Relaxed surfaces of In2Sn2O7 (Fd-3m)

Miller indices refer to the conventional cell with roughly a = 10.4 Å. A slab's termination, or an adsorbate's site, needn't be the most stable one. Unless it was free, the lattice is the bulk crystal's, which may come from another functional.

A (110) slab (8 In, 28 O and 8 Sn atoms), relaxed in RPBE with the first 12 atoms held:
44
Lattice="7.3968 0 0 0 10.4606 0 0 0 22.2443" pbc="T T F"
O 3.952 3.923 10.868
O 7.143 3.923 10.868
O 0.254 6.538 10.868
O 3.445 6.538 10.868
In 1.849 2.615 11.122
Sn 5.548 2.615 11.122
Sn 1.849 7.845 11.122
In 5.548 7.845 11.122
O 3.952 1.308 11.376
O 7.143 1.308 11.376
O 0.254 9.153 11.376
O 3.445 9.153 11.376
O 0.052 9.292 7.253
O 3.646 9.292 7.253
Sn 1.849 8.102 7.516
In 5.548 7.975 7.589
O 0.313 6.645 7.699
O 3.385 6.645 7.699
O 5.548 5.585 8.745
O 1.849 4.281 9.101
O 5.548 1.405 9.217
In 3.723 0.051 9.333
In 7.372 0.051 9.333
Sn 0.083 5.276 9.268
Sn 3.615 5.276 9.268
O 1.849 8.868 9.345
O 5.548 9.021 9.43
O 1.849 1.202 9.497
O 5.548 6.432 12.747
O 1.849 3.791 12.814
O 5.548 3.638 12.9
In 0.024 5.281 12.911
In 3.674 5.281 12.911
Sn 3.781 0.046 12.976
Sn 7.314 0.046 12.976
O 1.849 6.636 13.028
O 5.548 9.512 13.143
O 1.849 0.355 13.5
O 4.011 1.414 14.545
O 7.084 1.414 14.545
In 1.849 2.745 14.655
Sn 5.548 2.871 14.729
O 3.751 4.062 14.991
O 7.344 4.062 14.991

A (110) slab with H added as an adsorbate (1 H, 8 In, 28 O and 8 Sn atoms), relaxed in RPBE with the first 28 atoms held:
45
Lattice="7.3968 0 0 0 10.4606 0 0 0 22.2443" pbc="T T F"
O 0.052 9.292 6.003
O 3.646 9.292 6.003
In 5.548 7.975 6.339
Sn 1.849 8.102 6.266
O 0.313 6.645 6.449
O 3.385 6.645 6.449
O 5.548 5.585 7.495
O 1.849 4.281 7.851
O 5.548 1.405 7.967
Sn 0.083 5.276 8.018
Sn 3.615 5.276 8.018
In 3.723 0.051 8.083
In 7.372 0.051 8.083
O 1.849 8.868 8.095
O 1.849 1.202 8.247
O 5.548 9.021 8.18
O 3.952 3.923 9.618
O 7.143 3.923 9.618
O 0.254 6.538 9.618
O 3.445 6.538 9.618
In 1.849 2.615 9.872
Sn 5.548 2.615 9.872
Sn 1.849 7.845 9.872
In 5.548 7.845 9.872
O 3.952 1.308 10.126
O 7.143 1.308 10.126
O 0.254 9.153 10.126
O 3.445 9.153 10.126
O 1.849 3.911 11.517
O 5.548 6.429 11.482
In 3.792 5.16 11.616
In 7.302 5.158 11.615
O 5.548 3.602 11.671
Sn 3.723 0.024 11.754
Sn 7.372 0.025 11.754
O 1.848 6.761 11.859
O 5.548 9.6 11.975
O 1.849 10.064 12.422
H 1.845 7.37 12.622
O 3.848 1.529 13.229
O 7.248 1.53 13.228
Sn 5.547 2.879 13.545
In 1.847 2.993 13.487
O 3.753 4.201 13.689
O 7.339 4.202 13.69

A (110) slab with H added as an adsorbate (1 H, 8 In, 28 O and 8 Sn atoms), relaxed in RPBE with the first 28 atoms held:
45
Lattice="7.3968 0 0 0 10.4606 0 0 0 22.2443" pbc="T T F"
O 0.052 9.292 6.003
O 3.646 9.292 6.003
In 5.548 7.975 6.339
Sn 1.849 8.102 6.266
O 0.313 6.645 6.449
O 3.385 6.645 6.449
O 5.548 5.585 7.495
O 1.849 4.281 7.851
O 5.548 1.405 7.967
Sn 0.083 5.276 8.018
Sn 3.615 5.276 8.018
In 3.723 0.051 8.083
In 7.372 0.051 8.083
O 1.849 8.868 8.095
O 1.849 1.202 8.247
O 5.548 9.021 8.18
O 3.952 3.923 9.618
O 7.143 3.923 9.618
O 0.254 6.538 9.618
O 3.445 6.538 9.618
In 1.849 2.615 9.872
Sn 5.548 2.615 9.872
Sn 1.849 7.845 9.872
In 5.548 7.845 9.872
O 3.952 1.308 10.126
O 7.143 1.308 10.126
O 0.254 9.153 10.126
O 3.445 9.153 10.126
In 0.048 5.266 11.516
O 5.569 6.407 11.472
In 3.682 5.295 11.583
Sn 3.745 0.065 11.727
O 5.636 3.581 11.706
O 1.835 3.689 11.688
Sn 7.26 10.436 11.68
O 1.849 6.582 11.764
O 5.477 9.492 11.929
O 1.807 0.274 12.32
O 6.962 1.218 13.292
O 3.854 1.621 13.325
In 1.529 2.367 13.388
Sn 5.589 2.822 13.557
O 4.125 4.45 13.814
O 7.359 3.745 14.099
H 4.455 5.17 14.381

A (110) slab (8 In, 28 O and 8 Sn atoms), relaxed in RPBE with the first 28 atoms held:
44
Lattice="7.3968 0 0 0 10.4606 0 0 0 22.2443" pbc="T T F"
O 0.052 9.292 6.003
O 3.646 9.292 6.003
In 5.548 7.975 6.339
Sn 1.849 8.102 6.266
O 0.313 6.645 6.449
O 3.385 6.645 6.449
O 5.548 5.585 7.495
O 1.849 4.281 7.851
O 5.548 1.405 7.967
Sn 0.083 5.276 8.018
Sn 3.615 5.276 8.018
In 3.723 0.051 8.083
In 7.372 0.051 8.083
O 1.849 8.868 8.095
O 1.849 1.202 8.247
O 5.548 9.021 8.18
O 3.952 3.923 9.618
O 7.143 3.923 9.618
O 0.254 6.538 9.618
O 3.445 6.538 9.618
In 1.849 2.615 9.872
Sn 5.548 2.615 9.872
Sn 1.849 7.845 9.872
In 5.548 7.845 9.872
O 3.952 1.308 10.126
O 7.143 1.308 10.126
O 0.254 9.153 10.126
O 3.445 9.153 10.126
In 0.031 5.251 11.52
O 5.575 6.42 11.47
Sn 3.741 0.072 11.742
O 5.756 3.581 11.674
O 1.762 3.683 11.665
Sn 7.239 10.453 11.691
In 3.685 5.317 11.809
O 1.835 6.592 11.769
O 5.472 9.472 11.874
O 1.784 0.292 12.282
O 6.92 1.256 13.262
O 3.864 1.532 13.279
In 1.491 2.409 13.375
Sn 5.502 2.913 13.541
O 4.018 4.33 13.718
O 7.337 3.73 14.136
